Relaxed structures from a DFT study of an O vacancy in a stack of amorphous Al2O3 between Mo(110) electrodes

They can include metastable forms and reference structures, such as a clean host or a free molecule. Learned potentials proposed many of the starting structures, and made any amorphous part.

A periodic cell (Al66Mo80O98), relaxed in r2SCAN:
244
Lattice="10.3305 0 0 -0.961 10.8722 0 0.2817 -0.5914 27.2371" pbc="T T T"
Mo 1.258 0.715 0.018
Mo 8.736 4.18 0.021
Mo 0.815 6.13 0.034
Mo 8.545 6.832 0
Mo 3.189 8.176 -0.002
Mo 5.474 10.551 0.045
Mo 8.941 1.407 0.053
Mo 3.637 2.796 0.069
Mo 6.102 4.953 0.092
Mo 7.03 8.625 2.108
Mo 4.378 9.318 2.146
Mo 1.767 9.956 2.143
Mo 7.778 0.484 2.188
Mo 5.102 1.167 2.182
Mo 2.483 1.806 2.155
Mo -0.136 2.493 2.189
Mo 7.523 3.163 2.195
Mo 4.882 3.877 2.168
Mo 2.258 4.522 2.174
Mo -0.358 5.165 2.173
Mo 7.295 5.929 2.194
Mo 4.629 6.586 2.194
Mo 1.995 7.217 2.167
Mo -0.635 7.913 2.185
Mo -0.861 10.634 2.191
Mo 3.922 0.125 4.394
Mo 1.298 0.765 4.422
Mo 8.969 1.462 4.425
Mo 6.328 2.161 4.405
Mo 3.679 2.83 4.416
Mo 1.051 3.479 4.383
Mo 8.734 4.188 4.413
Mo 6.086 4.87 4.415
Mo 3.447 5.538 4.403
Mo 0.809 6.217 4.392
Mo 8.481 6.917 4.366
Mo 5.832 7.608 4.403
Mo 3.199 8.281 4.407
Mo 0.577 8.934 4.41
Mo 8.242 9.63 4.421
Mo 5.607 10.31 4.394
Mo 5.154 1.113 6.631
Mo -0.134 2.494 6.641
Mo 2.261 4.554 6.634
Mo -0.366 5.178 6.564
Mo 7.27 5.876 6.607
Mo 4.659 6.614 6.612
Mo 2.001 7.238 6.646
Mo -0.617 7.922 6.622
Mo 7.031 8.64 6.624
Mo 4.388 9.296 6.64
Mo -0.872 10.649 6.63
Mo 7.783 0.468 6.666
Mo 2.495 1.82 6.669
Mo 7.568 3.19 6.651
Mo 4.906 3.844 6.684
Mo 1.765 9.946 6.666
Mo 8.53 6.853 8.63
Mo 3.373 5.459 8.739
Mo 5.79 7.567 8.739
Mo 3.903 0.095 8.818
Mo 9.16 1.458 8.8
Mo 3.734 2.768 8.815
Mo 8.792 4.231 8.848
Mo 3.2 8.137 8.85
Mo 0.524 8.981 8.786
Mo 1.363 0.718 8.905
Mo 6.277 2.099 8.926
Mo 0.972 3.623 8.867
Mo 5.987 4.934 8.877
Mo 0.695 6.277 8.925
Mo 5.652 10.386 8.919
Mo 8.253 9.608 8.961
O 7.192 3.703 9.98
O 2.707 4.041 10.229
O 9.806 3.055 10.279
O 1.322 7.682 10.414
O 4.368 7.759 10.756
O 3.98 -0.219 11.024
O 1.179 1.01 11.021
Al 8.298 7.731 11.036
Al 7.82 0.54 11.06
Al 4.978 1.405 11.149
Al 9.471 10.435 11.144
O 5.523 4.973 11.202
Al 4.44 9.518 11.177
Al 6.93 3.987 11.741
Al 5.328 6.604 11.653
O 3.457 1.981 11.904
O 7.983 2.205 11.91
Al 2.601 3.473 11.895
Al 2.539 0.36 11.988
O 8.535 4.727 12.149
O 6.942 7.25 12.061
Al 0.802 8.021 12.092
Al 9.577 3.216 12.176
O 0.49 9.732 12.17
O 9.073 -0.107 12.307
O 9.516 7.321 12.386
O 0.963 3.666 12.55
O 5.877 1.049 12.744
O 4.042 9.435 12.953
O 6.286 3.523 13.379
O 3.261 4.168 13.407
Al 8.97 5.895 13.378
O 4.887 6.911 13.37
O 1.848 7.606 13.523
Al 7.393 2.095 13.629
O 2.993 0.243 13.753
Al 4.802 0.188 13.845
Al 6.598 7.395 13.82
Al 3.593 8.018 13.843
O 9.032 2.908 14.01
Al 7.917 10.367 14.007
Al 1.58 4.331 14.203
Al 4.77 3.729 14.281
O 0.129 5.59 14.274
O 7.009 8.953 14.273
O 7.616 6.125 14.531
O 7.749 0.714 14.719
O 10.434 -0.275 14.92
Al 1.161 6.818 15.049
Al 1.89 -0.103 15.089
O 4.589 2.212 15.157
O 1.018 3.128 15.303
O 5.174 5.091 15.372
O 2.383 5.594 15.371
O 4.393 10.447 15.363
O 3.795 7.876 15.596
Al 9.557 3.28 15.705
O 1.668 9.36 15.879
Al 3.92 6.141 16.038
Al 6.93 -0.079 16.146
Al 6.823 5.351 16.149
O 2.072 1.155 16.299
O 7.893 3.847 16.267
Al 9.868 -0.014 16.622
Al 3.746 1.643 16.577
Al 3.515 9.468 16.643
O 0.448 7.098 16.662
O 7.46 9.903 16.71
O 9.747 1.759 16.915
O 6.708 6.893 17.038
Al 1.368 2.715 17.108
O 6.81 1.257 17.326
O 0.206 4.169 17.253
Al 0.844 8.683 17.39
O 4.257 0.297 17.557
Al 6.72 8.522 17.636
O 5.2 9.539 17.56
O -0.274 10.038 17.599
O 3.154 2.918 17.706
Al 6.991 2.984 17.672
O 4.013 6.22 17.739
O 6.011 4.416 17.751
Al 0.42 5.746 17.904
O 2.599 8.691 18.094
Al 5.717 0.315 18.652
Al 9.507 1.943 18.717
Al 5.293 5.586 18.866
O 8.279 3.208 18.951
O 1.742 6.204 18.996
Al 3.236 7.218 19.003
O 0.845 2.352 19.09
O 9.361 0.273 19.206
O 9.58 5.97 19.198
O 0.339 8.439 19.189
O 5.573 2.151 19.284
Al 3.998 2.965 19.268
O 7.356 8.526 19.305
Al -0.556 9.963 19.447
Al 8.406 4.827 19.736
Al 2.188 9.663 19.655
O 4.911 7.195 19.761
O 4.01 4.619 19.86
O 3.749 10.297 19.95
O 1.878 -0.046 20.044
O 6.927 0.245 20.077
O 6.753 5.483 20.101
Al 0.753 7.016 20.298
Al 7.397 10.08 20.374
Al 1.588 1.633 20.523
Al 6.477 7.521 20.623
O 2.318 8.174 20.599
O 3.26 2.142 20.687
Al 6.529 1.855 20.905
O 9.04 9.813 21.15
O 9.114 4.589 21.382
Al 3.253 5.05 21.422
Al 4.759 10.052 21.384
O 8.14 2.01 21.481
O 6.289 9.099 21.459
O 5.696 3.318 21.64
O 1.928 6.136 21.675
O -0.373 7.42 21.659
O 0.583 2.052 21.977
Al 6.209 4.993 22.012
Al 9.35 2.98 22.12
O 7.335 6.578 22.144
O 5.424 0.856 22.151
Al 4.219 2.444 22.246
O 4.638 5.854 22.169
Al 9.081 6.089 22.379
Al 2.62 7.729 22.357
O 3.892 8.965 22.5
O 2.954 3.75 22.574
Al -0.465 9.046 22.579
O 1.368 -0.29 23.427
O 1.21 8.308 23.49
O 8.393 8.855 23.641
Al 0.677 1.307 23.662
O 9.219 3.51 23.803
O 6.151 4.725 23.842
O 9.285 0.947 24.047
O 4.378 2.168 24.012
Al 4.75 5.984 23.993
O 5.811 7.417 24.05
O 5.754 10.229 23.973
Al 5.493 0.708 24.06
O 3.298 7.138 24.076
Al 7.562 7.274 24.064
Al 4.597 8.786 24.197
Al 7.486 10.265 24.235
Al 2.345 3.942 24.255
O 1.14 5.303 24.433
O 6.711 1.956 24.723
O 1.465 2.486 24.71
Al 1.505 9.816 24.705
O 3.307 10.252 24.689
Al 9.675 4.967 24.849
Al 5.445 3.399 24.889
O 3.867 4.652 24.918
Al 1.648 7.024 24.874
Al 8.456 2.346 24.971
O 7.749 7.406 25.885
O 4.905 8.489 26.034
O 7.516 10.148 25.993
Mo 4.161 -0.378 27.087
Mo 1.279 2.799 27.05
Mo 3.75 4.984 27.114
Mo 0.864 8.378 27.134
Mo 6.561 1.692 27.163
Mo 6.1 7.042 27.18
Mo 8.598 8.917 27.196

A periodic cell (Al66Mo80O98), relaxed in r2SCAN:
244
Lattice="10.3305 0 0 -0.961 10.8722 0 0.2817 -0.5914 27.2371" pbc="T T T"
Mo 1.274 0.677 0.021
Mo 8.966 1.38 0.04
Mo 8.744 4.142 0.026
Mo 0.829 6.086 0.028
Mo 8.572 6.799 0.008
Mo 3.199 8.057 -0.002
Mo 3.648 2.755 0.061
Mo 6.121 4.93 0.086
Mo 5.592 10.53 0.057
Mo 2.516 1.77 2.135
Mo 7.063 8.592 2.116
Mo 1.812 9.916 2.129
Mo 7.813 0.458 2.204
Mo 5.131 1.119 2.173
Mo -0.109 2.464 2.189
Mo 7.546 3.133 2.195
Mo 4.902 3.84 2.157
Mo 2.282 4.482 2.17
Mo -0.335 5.13 2.172
Mo 7.317 5.905 2.191
Mo 4.658 6.549 2.198
Mo 2.022 7.176 2.162
Mo -0.609 7.885 2.184
Mo 4.419 9.271 2.152
Mo -0.83 10.611 2.183
Mo 3.946 0.092 4.386
Mo 1.324 0.734 4.417
Mo 8.992 1.433 4.421
Mo 6.346 2.134 4.407
Mo 3.702 2.797 4.412
Mo 1.078 3.444 4.379
Mo 8.755 4.159 4.411
Mo 6.108 4.837 4.413
Mo 3.47 5.507 4.398
Mo 0.829 6.185 4.394
Mo 8.504 6.886 4.367
Mo 5.858 7.576 4.403
Mo 3.222 8.249 4.403
Mo 0.6 8.904 4.406
Mo 8.265 9.6 4.422
Mo 5.63 10.281 4.396
Mo 5.174 1.088 6.63
Mo -0.114 2.468 6.637
Mo 7.587 3.163 6.647
Mo 2.28 4.526 6.633
Mo -0.344 5.151 6.561
Mo 7.292 5.851 6.603
Mo 4.68 6.586 6.608
Mo 2.022 7.212 6.643
Mo -0.594 7.896 6.623
Mo 7.054 8.614 6.624
Mo 4.41 9.268 6.636
Mo -0.848 10.624 6.628
Mo 7.805 0.441 6.665
Mo 2.516 1.793 6.667
Mo 4.925 3.817 6.685
Mo 1.787 9.92 6.662
Mo 8.546 6.824 8.63
Mo 3.39 5.436 8.739
Mo 5.811 7.54 8.737
Mo 3.921 0.07 8.817
Mo 9.174 1.435 8.798
Mo 3.746 2.75 8.813
Mo 8.805 4.206 8.846
Mo 3.22 8.118 8.841
Mo 0.541 8.956 8.786
Mo 1.381 0.694 8.9
Mo 6.292 2.076 8.928
Mo 0.984 3.595 8.869
Mo 5.999 4.915 8.874
Mo 0.712 6.252 8.924
Mo 5.667 10.362 8.917
Mo 8.27 9.585 8.958
O 7.202 3.688 9.978
O 2.713 4.029 10.227
O 9.811 3.036 10.284
O 1.32 7.661 10.418
O 4.371 7.74 10.747
O 3.984 -0.223 11.031
O 1.182 0.998 11.011
Al 8.291 7.729 11.031
Al 7.823 0.541 11.057
Al 9.47 10.428 11.142
Al 4.977 1.401 11.152
O 5.525 4.962 11.191
Al 4.438 9.502 11.16
Al 6.93 3.977 11.737
Al 5.328 6.59 11.651
O 3.453 1.98 11.9
O 7.973 2.206 11.916
Al 2.601 3.473 11.897
Al 2.539 0.359 11.985
O 8.533 4.726 12.145
O 6.937 7.243 12.06
Al 0.795 8.016 12.089
Al 9.572 3.214 12.18
O 0.492 9.728 12.17
O 9.074 -0.1 12.306
O 9.509 7.321 12.383
O 0.961 3.661 12.552
O 5.867 1.046 12.752
O 4.041 9.409 12.942
O 6.274 3.531 13.377
O 3.256 4.179 13.406
Al 8.961 5.896 13.374
O 4.884 6.9 13.366
O 1.839 7.602 13.523
Al 7.376 2.103 13.634
Al 4.8 0.142 13.818
O 2.996 0.246 13.752
Al 6.593 7.399 13.817
Al 3.585 7.997 13.84
O 9.017 2.92 14.013
Al 7.908 10.377 14.005
Al 1.575 4.335 14.203
Al 4.766 3.755 14.292
O 0.12 5.591 14.271
O 7.002 8.96 14.26
O 7.613 6.134 14.53
O 7.739 0.724 14.722
O 10.424 -0.256 14.916
Al 1.147 6.82 15.049
Al 1.883 -0.084 15.089
O 4.586 2.276 15.207
O 1.001 3.143 15.307
O 5.169 5.122 15.381
O 2.375 5.604 15.375
O 4.378 10.466 15.361
O 3.783 7.889 15.594
Al 9.539 3.302 15.705
O 1.654 9.378 15.88
Al 3.908 6.158 16.05
Al 6.91 -0.052 16.152
Al 6.815 5.381 16.154
O 2.058 1.176 16.298
O 7.872 3.868 16.269
Al 9.85 0.011 16.615
Al 3.727 1.673 16.587
Al 3.493 9.489 16.641
O 0.429 7.113 16.657
O 7.441 9.927 16.706
O 9.726 1.782 16.915
O 6.698 6.926 17.028
Al 1.343 2.733 17.112
O 0.181 4.19 17.249
O 6.792 1.282 17.335
Al 0.817 8.702 17.386
O 4.237 0.318 17.557
Al 6.7 8.55 17.632
O 5.179 9.564 17.559
O -0.292 10.065 17.592
O 3.121 2.941 17.723
Al 6.968 3.014 17.67
O 6.007 4.458 17.776
O 3.991 6.245 17.75
Al 0.395 5.764 17.904
O 2.571 8.715 18.096
Al 5.693 0.341 18.654
Al 9.475 1.966 18.717
Al 5.264 5.616 18.886
O 8.251 3.237 18.957
O 1.714 6.226 18.998
Al 3.201 7.243 19.008
O 0.812 2.376 19.091
O 9.33 0.293 19.198
O 9.558 5.983 19.204
O 0.291 8.451 19.176
O 5.542 2.178 19.291
Al 3.967 2.994 19.279
O 7.318 8.549 19.308
Al -0.585 9.985 19.438
Al 8.37 4.857 19.744
Al 2.164 9.694 19.651
O 4.866 7.225 19.779
O 3.992 4.647 19.88
O 1.848 -0.022 20.036
O 3.724 10.32 19.95
O 6.897 0.269 20.081
O 6.73 5.552 20.127
Al 0.706 7.037 20.291
Al 7.369 10.104 20.37
Al 1.557 1.656 20.521
Al 6.44 7.547 20.626
O 2.266 8.207 20.597
O 3.229 2.166 20.692
Al 6.499 1.885 20.906
O 9.01 9.833 21.14
O 9.051 4.618 21.399
Al 3.231 5.091 21.439
Al 4.734 10.079 21.383
O 8.111 2.03 21.475
O 6.267 9.126 21.467
O -0.428 7.431 21.65
O 5.676 3.358 21.652
O 1.896 6.165 21.675
O 0.549 2.079 21.971
Al 6.176 5.031 22.049
O 5.39 0.893 22.142
Al 9.314 3.003 22.12
Al 4.19 2.482 22.245
O 4.609 5.898 22.208
O 7.278 6.615 22.213
Al 2.578 7.758 22.349
Al 9.042 6.111 22.407
O 3.873 8.969 22.483
O 2.923 3.78 22.571
Al -0.513 9.058 22.57
O 1.3 -0.279 23.411
O 1.161 8.328 23.471
Al 0.629 1.322 23.649
O 8.339 8.858 23.625
O 9.197 3.509 23.811
O 6.126 4.778 23.874
Al 5.444 0.752 24.043
O 9.237 0.955 24.024
O 4.353 2.224 24.012
Al 4.703 6.028 24.039
O 5.703 10.264 23.978
O 3.245 7.174 24.083
Al 7.503 7.293 24.081
O 5.746 7.475 24.227
Al 4.504 8.858 24.206
Al 7.441 10.275 24.212
Al 2.324 3.941 24.257
O 1.12 5.301 24.434
O 4.165 -0.522 24.577
O 6.679 1.98 24.717
O 1.446 2.479 24.701
Al 1.452 9.851 24.676
Al 9.656 4.968 24.845
Al 5.433 3.429 24.898
O 3.835 4.668 24.921
Al 1.588 7.038 24.855
Al 8.426 2.342 24.974
O 7.776 7.367 25.891
O 7.546 10.118 25.962
O 4.579 8.803 26.064
Mo 1.309 2.749 27.038
Mo 4.284 -0.538 27.11
Mo 3.764 4.933 27.097
Mo 0.868 8.353 27.128
Mo 6.579 1.646 27.175
Mo 6.124 6.981 27.176
Mo 8.62 8.887 27.189

A periodic cell (Al66Mo80O98), relaxed in r2SCAN:
244
Lattice="10.3305 0 0 -0.961 10.8722 0 0.2817 -0.5914 27.2371" pbc="T T T"
Mo 1.276 0.67 0.023
Mo 8.966 1.365 0.036
Mo 8.758 4.131 0.028
Mo 0.845 6.098 0.026
Mo 8.592 6.781 0.013
Mo 3.255 8.074 0.017
Mo 3.649 2.758 0.068
Mo 6.125 4.918 0.092
Mo 5.577 10.485 0.055
Mo 2.518 1.77 2.142
Mo 7.074 8.583 2.116
Mo 1.818 9.916 2.136
Mo 7.821 0.447 2.2
Mo 5.139 1.11 2.17
Mo -0.103 2.458 2.19
Mo 7.554 3.121 2.194
Mo 4.91 3.83 2.163
Mo 2.288 4.479 2.172
Mo -0.325 5.125 2.175
Mo 7.328 5.896 2.197
Mo 4.669 6.536 2.206
Mo 2.031 7.171 2.162
Mo -0.599 7.884 2.188
Mo 4.429 9.257 2.153
Mo -0.825 10.605 2.186
Mo 3.954 0.087 4.388
Mo 1.33 0.73 4.421
Mo 8.998 1.427 4.419
Mo 6.354 2.127 4.409
Mo 3.71 2.792 4.414
Mo 1.085 3.44 4.382
Mo 8.764 4.154 4.413
Mo 6.118 4.83 4.416
Mo 3.477 5.503 4.4
Mo 0.836 6.182 4.394
Mo 8.513 6.881 4.369
Mo 5.866 7.57 4.407
Mo 3.23 8.244 4.406
Mo 0.606 8.901 4.409
Mo 8.272 9.595 4.424
Mo 5.637 10.274 4.399
Mo 5.181 1.083 6.633
Mo -0.107 2.464 6.639
Mo 7.594 3.156 6.649
Mo 2.287 4.522 6.634
Mo -0.338 5.146 6.564
Mo 7.3 5.846 6.606
Mo 4.687 6.581 6.61
Mo 2.028 7.207 6.645
Mo -0.587 7.892 6.626
Mo 7.062 8.609 6.627
Mo 4.415 9.265 6.638
Mo -0.842 10.62 6.628
Mo 7.812 0.436 6.665
Mo 2.522 1.79 6.668
Mo 4.932 3.813 6.685
Mo 1.794 9.916 6.664
Mo 8.553 6.82 8.635
Mo 3.394 5.432 8.739
Mo 5.817 7.538 8.735
Mo 3.926 0.067 8.818
Mo 9.177 1.433 8.801
Mo 3.752 2.747 8.814
Mo 8.81 4.202 8.849
Mo 3.227 8.115 8.843
Mo 0.547 8.953 8.786
Mo 1.387 0.691 8.899
Mo 6.298 2.073 8.929
Mo 0.988 3.589 8.87
Mo 6.005 4.912 8.875
Mo 0.717 6.248 8.927
Mo 5.672 10.36 8.92
Mo 8.276 9.581 8.96
O 7.206 3.688 9.981
O 2.716 4.028 10.227
O 9.815 3.033 10.287
O 1.319 7.658 10.419
O 4.366 7.744 10.757
O 3.989 -0.222 11.032
O 1.188 0.998 11.009
Al 8.288 7.737 11.034
Al 7.826 0.546 11.058
Al 9.473 10.429 11.142
Al 4.98 1.404 11.152
O 5.529 4.968 11.189
Al 4.443 9.505 11.166
Al 6.932 3.984 11.738
Al 5.325 6.594 11.657
O 3.455 1.981 11.9
O 7.975 2.21 11.919
Al 2.599 3.473 11.897
Al 2.542 0.359 11.984
O 8.534 4.731 12.143
O 6.935 7.247 12.061
Al 0.795 8.017 12.089
Al 9.572 3.218 12.181
O 0.494 9.729 12.17
O 9.078 -0.094 12.306
O 9.507 7.325 12.384
O 0.96 3.663 12.552
O 5.868 1.052 12.752
O 4.041 9.419 12.948
O 6.274 3.538 13.377
O 3.255 4.184 13.403
Al 8.96 5.901 13.374
O 4.883 6.906 13.373
O 1.839 7.607 13.524
Al 7.375 2.109 13.634
Al 4.798 0.158 13.822
O 2.993 0.252 13.753
Al 6.594 7.405 13.82
Al 3.584 8.006 13.843
O 9.014 2.929 14.016
Al 7.908 10.384 14.005
Al 1.574 4.341 14.202
Al 4.765 3.76 14.29
O 0.12 5.596 14.27
O 7.004 8.966 14.261
O 7.613 6.138 14.531
O 7.738 0.73 14.721
O 10.422 -0.246 14.916
Al 1.147 6.825 15.048
Al 1.88 -0.076 15.09
O 4.583 2.273 15.198
O 0.998 3.151 15.307
O 5.166 5.122 15.385
O 2.374 5.608 15.375
O 4.376 10.472 15.362
O 3.778 7.896 15.597
Al 9.535 3.312 15.707
O 1.652 9.387 15.881
Al 3.906 6.164 16.051
Al 6.908 -0.043 16.151
Al 6.812 5.388 16.155
O 2.055 1.186 16.298
O 7.868 3.876 16.273
Al 9.847 0.022 16.614
Al 3.724 1.682 16.585
Al 3.49 9.497 16.641
O 0.426 7.121 16.654
O 7.439 9.937 16.707
O 9.722 1.793 16.915
O 6.693 6.937 17.024
Al 1.341 2.743 17.11
O 0.177 4.2 17.247
O 6.787 1.293 17.333
Al 0.812 8.71 17.384
O 4.234 0.328 17.557
Al 6.696 8.559 17.631
O 5.175 9.573 17.56
O -0.294 10.078 17.59
O 3.121 2.954 17.718
Al 6.961 3.023 17.676
O 6.006 4.471 17.782
O 3.987 6.254 17.752
Al 0.389 5.773 17.903
O 2.565 8.726 18.097
Al 5.691 0.351 18.651
Al 9.473 1.978 18.716
Al 5.259 5.629 18.89
O 8.246 3.245 18.961
O 1.707 6.236 18.998
Al 3.194 7.253 19.007
O 0.81 2.388 19.089
O 9.329 0.305 19.195
O 9.551 5.989 19.201
O 0.276 8.455 19.169
O 5.54 2.194 19.287
Al 3.964 3.006 19.277
O 7.312 8.56 19.307
Al -0.588 9.994 19.434
Al 2.164 9.71 19.649
Al 8.362 4.868 19.744
O 4.858 7.237 19.781
O 3.989 4.659 19.883
O 3.724 10.333 19.948
O 1.844 -0.012 20.031
O 6.895 0.283 20.077
O 6.726 5.571 20.131
Al 0.697 7.05 20.289
Al 7.366 10.118 20.368
Al 1.553 1.667 20.521
Al 6.434 7.563 20.627
O 2.25 8.223 20.596
O 3.226 2.178 20.689
Al 6.498 1.899 20.903
O 9.006 9.843 21.137
O 9.037 4.627 21.401
Al 3.229 5.107 21.441
Al 4.733 10.094 21.381
O 8.11 2.034 21.477
O 6.265 9.142 21.467
O -0.437 7.439 21.648
O 5.678 3.374 21.651
O 1.893 6.179 21.672
O 0.544 2.089 21.97
O 5.386 0.91 22.135
Al 9.309 3.013 22.119
Al 6.175 5.046 22.052
Al 4.189 2.499 22.24
O 4.608 5.913 22.213
O 7.27 6.632 22.224
Al 2.568 7.772 22.346
Al 9.04 6.119 22.412
O 3.874 8.971 22.468
O 2.921 3.794 22.569
Al -0.523 9.068 22.569
O 1.281 -0.271 23.409
O 1.153 8.339 23.47
O 8.328 8.865 23.623
Al 0.619 1.333 23.651
O 9.201 3.51 23.812
O 6.132 4.801 23.875
Al 5.434 0.771 24.033
O 9.23 0.958 24.034
O 4.354 2.251 24.008
Al 4.699 6.046 24.044
O 5.691 10.28 23.973
O 3.239 7.19 24.077
Al 7.492 7.301 24.079
Al 4.483 8.883 24.195
Al 7.429 10.28 24.215
Al 2.334 3.943 24.26
O 5.736 7.497 24.272
O 1.131 5.305 24.443
O 4.139 -0.487 24.525
O 6.676 1.994 24.709
O 1.447 2.484 24.699
Al 1.444 9.868 24.665
Al 9.666 4.971 24.841
Al 5.44 3.446 24.897
O 3.839 4.684 24.922
Al 1.588 7.048 24.857
Al 8.42 2.347 24.977
O 7.801 7.346 25.884
O 4.494 8.886 26.042
O 7.537 10.098 25.963
Mo 1.314 2.742 27.038
Mo 4.264 -0.528 27.124
Mo 3.78 4.934 27.1
Mo 0.876 8.342 27.135
Mo 6.586 1.628 27.181
Mo 6.174 6.928 27.163
Mo 8.626 8.876 27.186
